Relaxed structures from a DFT study of IrO2 adsorbed on Ir(211)

They can include metastable forms and reference structures, such as a clean host or a free molecule. Learned potentials proposed many of the starting structures, and made any amorphous part.

A slab (Ir73O2), relaxed in rev-vdW-DF2 with the first 36 atoms held:
75
Lattice="10.5678 0 0 -2.1136 10.3543 0 0 0 25" pbc="T T F"
Ir 9.511 0.863 6
Ir 7.397 2.589 6
Ir 5.284 4.314 6
Ir 3.17 6.04 6
Ir 1.057 7.766 6
Ir -1.057 9.492 6
Ir 3.523 0 6.788
Ir 1.409 1.726 6.788
Ir -0.705 3.451 6.788
Ir 7.75 5.177 6.788
Ir 5.636 6.903 6.788
Ir 3.523 8.629 6.788
Ir 5.988 0.863 7.575
Ir 3.875 2.589 7.575
Ir 1.761 4.314 7.575
Ir -0.352 6.04 7.575
Ir 8.102 7.766 7.575
Ir 5.988 9.492 7.575
Ir 0 0 8.363
Ir 8.454 1.726 8.363
Ir 6.341 3.451 8.363
Ir 4.227 5.177 8.363
Ir 2.114 6.903 8.363
Ir 0 8.629 8.363
Ir 2.466 0.863 9.151
Ir 0.352 2.589 9.151
Ir 8.806 4.314 9.151
Ir 6.693 6.04 9.151
Ir 4.579 7.766 9.151
Ir 2.466 9.492 9.151
Ir 7.045 0 9.938
Ir 4.932 1.726 9.938
Ir 2.818 3.451 9.938
Ir 0.705 5.177 9.938
Ir -1.409 6.903 9.938
Ir 7.045 8.629 9.938
Ir 9.491 0.849 10.728
Ir 7.383 2.571 10.715
Ir 5.274 4.292 10.728
Ir 3.155 6.022 10.708
Ir 1.042 7.748 10.715
Ir -1.071 9.473 10.708
Ir 1.399 1.704 11.448
Ir 5.617 6.889 11.448
Ir 9.828 3.428 11.491
Ir 7.733 5.138 11.491
Ir 3.499 8.604 11.456
Ir 1.389 10.327 11.456
Ir 5.984 0.857 12.242
Ir 1.769 4.319 12.248
Ir 8.105 7.775 12.248
Ir 3.894 2.57 12.27
Ir -0.362 6.029 12.267
Ir 5.966 9.507 12.271
Ir 0.005 0.003 13.126
Ir 8.495 1.702 13.114
Ir 6.309 3.488 13.114
Ir 4.228 5.183 13.126
Ir 2.123 6.903 13.146
Ir -0.002 8.638 13.146
Ir 2.447 0.843 13.766
Ir 0.391 2.577 13.783
Ir 6.674 6.076 13.783
Ir 4.563 7.744 13.766
Ir 2.427 9.445 13.757
Ir 8.851 4.37 13.883
Ir 2.783 3.376 14.497
Ir 0.734 5.121 14.505
Ir 9.097 6.921 14.505
Ir 6.978 8.58 14.497
Ir 4.855 1.714 14.599
Ir 4.935 10.277 14.599
Ir 7.248 2.407 15.372
O 8.378 3.791 15.78
O 6.072 0.966 16.067

A slab (Ir73O2), relaxed in rev-vdW-DF2 with the first 36 atoms held:
75
Lattice="10.5678 0 0 -2.1136 10.3543 0 0 0 25" pbc="T T F"
Ir 9.511 0.863 6
Ir 7.397 2.589 6
Ir 5.284 4.314 6
Ir 3.17 6.04 6
Ir 1.057 7.766 6
Ir -1.057 9.492 6
Ir 3.523 0 6.788
Ir 1.409 1.726 6.788
Ir -0.705 3.451 6.788
Ir 7.75 5.177 6.788
Ir 5.636 6.903 6.788
Ir 3.523 8.629 6.788
Ir 5.988 0.863 7.575
Ir 3.875 2.589 7.575
Ir 1.761 4.314 7.575
Ir -0.352 6.04 7.575
Ir 8.102 7.766 7.575
Ir 5.988 9.492 7.575
Ir 0 0 8.363
Ir 8.454 1.726 8.363
Ir 6.341 3.451 8.363
Ir 4.227 5.177 8.363
Ir 2.114 6.903 8.363
Ir 0 8.629 8.363
Ir 2.466 0.863 9.151
Ir 0.352 2.589 9.151
Ir 8.806 4.314 9.151
Ir 6.693 6.04 9.151
Ir 4.579 7.766 9.151
Ir 2.466 9.492 9.151
Ir 7.045 0 9.938
Ir 4.932 1.726 9.938
Ir 2.818 3.451 9.938
Ir 0.705 5.177 9.938
Ir -1.409 6.903 9.938
Ir 7.045 8.629 9.938
Ir 9.489 0.847 10.731
Ir 7.375 2.573 10.717
Ir 5.273 4.295 10.715
Ir 3.154 6.026 10.713
Ir 1.041 7.753 10.714
Ir -1.071 9.472 10.71
Ir 5.615 6.886 11.449
Ir 1.393 1.703 11.45
Ir 9.824 3.429 11.489
Ir 7.733 5.145 11.479
Ir 3.5 8.602 11.451
Ir 1.384 10.328 11.459
Ir 1.764 4.324 12.247
Ir 8.1 7.773 12.248
Ir 5.991 0.845 12.266
Ir 3.887 2.58 12.251
Ir -0.355 6.03 12.263
Ir 5.978 9.507 12.277
Ir 10.565 0.004 13.133
Ir 8.485 1.718 13.104
Ir 6.322 3.472 13.147
Ir 4.226 5.172 13.124
Ir 2.116 6.904 13.14
Ir 0.004 8.637 13.147
Ir 2.44 0.848 13.774
Ir 0.388 2.579 13.783
Ir 6.66 6.055 13.77
Ir 4.566 7.737 13.763
Ir 2.436 9.474 13.767
Ir 8.833 4.376 13.866
Ir 4.863 1.72 14.522
Ir 2.779 3.387 14.497
Ir 0.714 5.125 14.504
Ir 9.103 6.917 14.502
Ir 7.005 8.547 14.5
Ir 4.851 10.198 14.611
Ir 7.274 2.368 15.408
O 8.267 3.873 15.756
O 7.036 0.725 16.328

A slab (Ir73O2), relaxed in rev-vdW-DF2 with the first 36 atoms held:
75
Lattice="10.5678 0 0 -2.1136 10.3543 0 0 0 25" pbc="T T F"
Ir 9.511 0.863 6
Ir 7.397 2.589 6
Ir 5.284 4.314 6
Ir 3.17 6.04 6
Ir 1.057 7.766 6
Ir -1.057 9.492 6
Ir 3.523 0 6.788
Ir 1.409 1.726 6.788
Ir -0.705 3.451 6.788
Ir 7.75 5.177 6.788
Ir 5.636 6.903 6.788
Ir 3.523 8.629 6.788
Ir 5.988 0.863 7.575
Ir 3.875 2.589 7.575
Ir 1.761 4.314 7.575
Ir -0.352 6.04 7.575
Ir 8.102 7.766 7.575
Ir 5.988 9.492 7.575
Ir 0 0 8.363
Ir 8.454 1.726 8.363
Ir 6.341 3.451 8.363
Ir 4.227 5.177 8.363
Ir 2.114 6.903 8.363
Ir 0 8.629 8.363
Ir 2.466 0.863 9.151
Ir 0.352 2.589 9.151
Ir 8.806 4.314 9.151
Ir 6.693 6.04 9.151
Ir 4.579 7.766 9.151
Ir 2.466 9.492 9.151
Ir 7.045 0 9.938
Ir 4.932 1.726 9.938
Ir 2.818 3.451 9.938
Ir 0.705 5.177 9.938
Ir -1.409 6.903 9.938
Ir 7.045 8.629 9.938
Ir 9.499 0.839 10.707
Ir 7.382 2.568 10.699
Ir 5.264 4.298 10.706
Ir 3.151 6.028 10.715
Ir 1.049 7.757 10.713
Ir -1.066 9.471 10.716
Ir 1.392 1.704 11.464
Ir 9.834 3.434 11.472
Ir 7.737 5.145 11.471
Ir 5.619 6.882 11.466
Ir 3.503 8.61 11.462
Ir 1.394 10.331 11.463
Ir 5.98 0.853 12.284
Ir 3.885 2.589 12.267
Ir 1.757 4.327 12.256
Ir -0.348 6.045 12.256
Ir 8.116 7.764 12.256
Ir 5.987 9.501 12.267
Ir 8.491 1.701 13.07
Ir 6.31 3.483 13.07
Ir 4.222 5.189 13.12
Ir 2.119 6.908 13.145
Ir 0.004 8.634 13.143
Ir -2.1 10.352 13.121
Ir 2.473 0.861 13.786
Ir 0.35 2.57 13.782
Ir 6.676 6.033 13.782
Ir 4.576 7.773 13.787
Ir 2.473 9.499 13.794
Ir 8.765 4.265 13.927
Ir 2.725 3.427 14.497
Ir 0.638 5.094 14.5
Ir 9.091 6.821 14.5
Ir 7.04 8.533 14.497
Ir 4.838 1.742 14.594
Ir 4.968 10.265 14.594
Ir 7.398 2.589 15.313
O 7.765 0.849 16.101
O 5.619 2.603 16.1

A slab (Ir73O2), relaxed in rev-vdW-DF2 with the first 36 atoms held:
75
Lattice="10.5678 0 0 -2.1136 10.3543 0 0 0 25" pbc="T T F"
Ir 9.511 0.863 6
Ir 7.397 2.589 6
Ir 5.284 4.314 6
Ir 3.17 6.04 6
Ir 1.057 7.766 6
Ir -1.057 9.492 6
Ir 3.523 0 6.788
Ir 1.409 1.726 6.788
Ir -0.705 3.451 6.788
Ir 7.75 5.177 6.788
Ir 5.636 6.903 6.788
Ir 3.523 8.629 6.788
Ir 5.988 0.863 7.575
Ir 3.875 2.589 7.575
Ir 1.761 4.314 7.575
Ir -0.352 6.04 7.575
Ir 8.102 7.766 7.575
Ir 5.988 9.492 7.575
Ir 0 0 8.363
Ir 8.454 1.726 8.363
Ir 6.341 3.451 8.363
Ir 4.227 5.177 8.363
Ir 2.114 6.903 8.363
Ir 0 8.629 8.363
Ir 2.466 0.863 9.151
Ir 0.352 2.589 9.151
Ir 8.806 4.314 9.151
Ir 6.693 6.04 9.151
Ir 4.579 7.766 9.151
Ir 2.466 9.492 9.151
Ir 7.045 0 9.938
Ir 4.932 1.726 9.938
Ir 2.818 3.451 9.938
Ir 0.705 5.177 9.938
Ir -1.409 6.903 9.938
Ir 7.045 8.629 9.938
Ir 9.496 0.85 10.713
Ir 7.384 2.569 10.71
Ir 5.262 4.299 10.731
Ir 3.148 6.024 10.717
Ir 1.046 7.746 10.715
Ir -1.073 9.477 10.713
Ir 7.734 5.155 11.45
Ir 1.388 10.337 11.449
Ir 1.387 1.699 11.451
Ir 9.839 3.425 11.459
Ir 5.597 6.881 11.489
Ir 3.506 8.597 11.479
Ir 5.987 0.871 12.249
Ir 8.105 7.776 12.246
Ir 3.865 2.604 12.277
Ir 1.765 4.297 12.266
Ir -0.34 6.032 12.251
Ir 5.986 9.482 12.263
Ir 0.003 0.002 13.14
Ir 8.459 1.735 13.147
Ir 6.338 3.455 13.133
Ir 4.258 5.17 13.104
Ir 2.096 6.923 13.149
Ir -0.001 8.623 13.124
Ir 2.453 0.833 13.763
Ir 0.323 2.571 13.767
Ir 8.78 4.299 13.774
Ir 6.729 6.031 13.783
Ir 2.434 9.506 13.77
Ir 4.607 7.828 13.865
Ir 6.989 0.014 14.502
Ir 4.891 1.645 14.5
Ir 0.635 5.171 14.522
Ir 9.12 6.838 14.497
Ir 7.056 8.577 14.503
Ir 2.738 3.295 14.613
Ir 3.046 5.814 15.41
O 4.051 7.311 15.755
O 2.792 4.176 16.332

A slab (Ir73O2), relaxed in rev-vdW-DF2 with the first 36 atoms held:
75
Lattice="10.5678 0 0 -2.1136 10.3543 0 0 0 25" pbc="T T F"
Ir 9.511 0.863 6
Ir 7.397 2.589 6
Ir 5.284 4.314 6
Ir 3.17 6.04 6
Ir 1.057 7.766 6
Ir -1.057 9.492 6
Ir 3.523 0 6.788
Ir 1.409 1.726 6.788
Ir -0.705 3.451 6.788
Ir 7.75 5.177 6.788
Ir 5.636 6.903 6.788
Ir 3.523 8.629 6.788
Ir 5.988 0.863 7.575
Ir 3.875 2.589 7.575
Ir 1.761 4.314 7.575
Ir -0.352 6.04 7.575
Ir 8.102 7.766 7.575
Ir 5.988 9.492 7.575
Ir 0 0 8.363
Ir 8.454 1.726 8.363
Ir 6.341 3.451 8.363
Ir 4.227 5.177 8.363
Ir 2.114 6.903 8.363
Ir 0 8.629 8.363
Ir 2.466 0.863 9.151
Ir 0.352 2.589 9.151
Ir 8.806 4.314 9.151
Ir 6.693 6.04 9.151
Ir 4.579 7.766 9.151
Ir 2.466 9.492 9.151
Ir 7.045 0 9.938
Ir 4.932 1.726 9.938
Ir 2.818 3.451 9.938
Ir 0.705 5.177 9.938
Ir -1.409 6.903 9.938
Ir 7.045 8.629 9.938
Ir 9.5 0.849 10.71
Ir 7.385 2.568 10.712
Ir 5.27 4.292 10.71
Ir 3.158 6.024 10.709
Ir 1.037 7.748 10.71
Ir -1.075 9.475 10.712
Ir 1.389 1.706 11.46
Ir 9.848 3.428 11.46
Ir 7.738 5.153 11.454
Ir 5.61 6.873 11.473
Ir 3.499 8.597 11.473
Ir 1.388 10.338 11.454
Ir 1.761 4.314 12.234
Ir 5.994 0.876 12.262
Ir 3.864 2.607 12.272
Ir -0.332 6.033 12.272
Ir 8.113 7.774 12.262
Ir 5.99 9.493 12.254
Ir 6.344 3.455 13.121
Ir 4.278 5.168 13.141
Ir 2.095 6.951 13.141
Ir 0.003 8.632 13.121
Ir 0.006 0 13.157
Ir 8.453 1.732 13.157
Ir 2.451 0.852 13.77
Ir 0.317 2.545 13.766
Ir 8.799 4.297 13.77
Ir 6.73 6.032 13.79
Ir 4.568 7.751 13.85
Ir 2.45 9.526 13.79
Ir 4.861 1.673 14.502
Ir 9.121 6.823 14.502
Ir 7 8.552 14.499
Ir 4.866 10.295 14.499
Ir 2.806 3.406 14.609
Ir 0.663 5.157 14.609
Ir 3.081 5.931 15.286
O 1.748 4.298 16.075
O 3.596 6.562 16.817
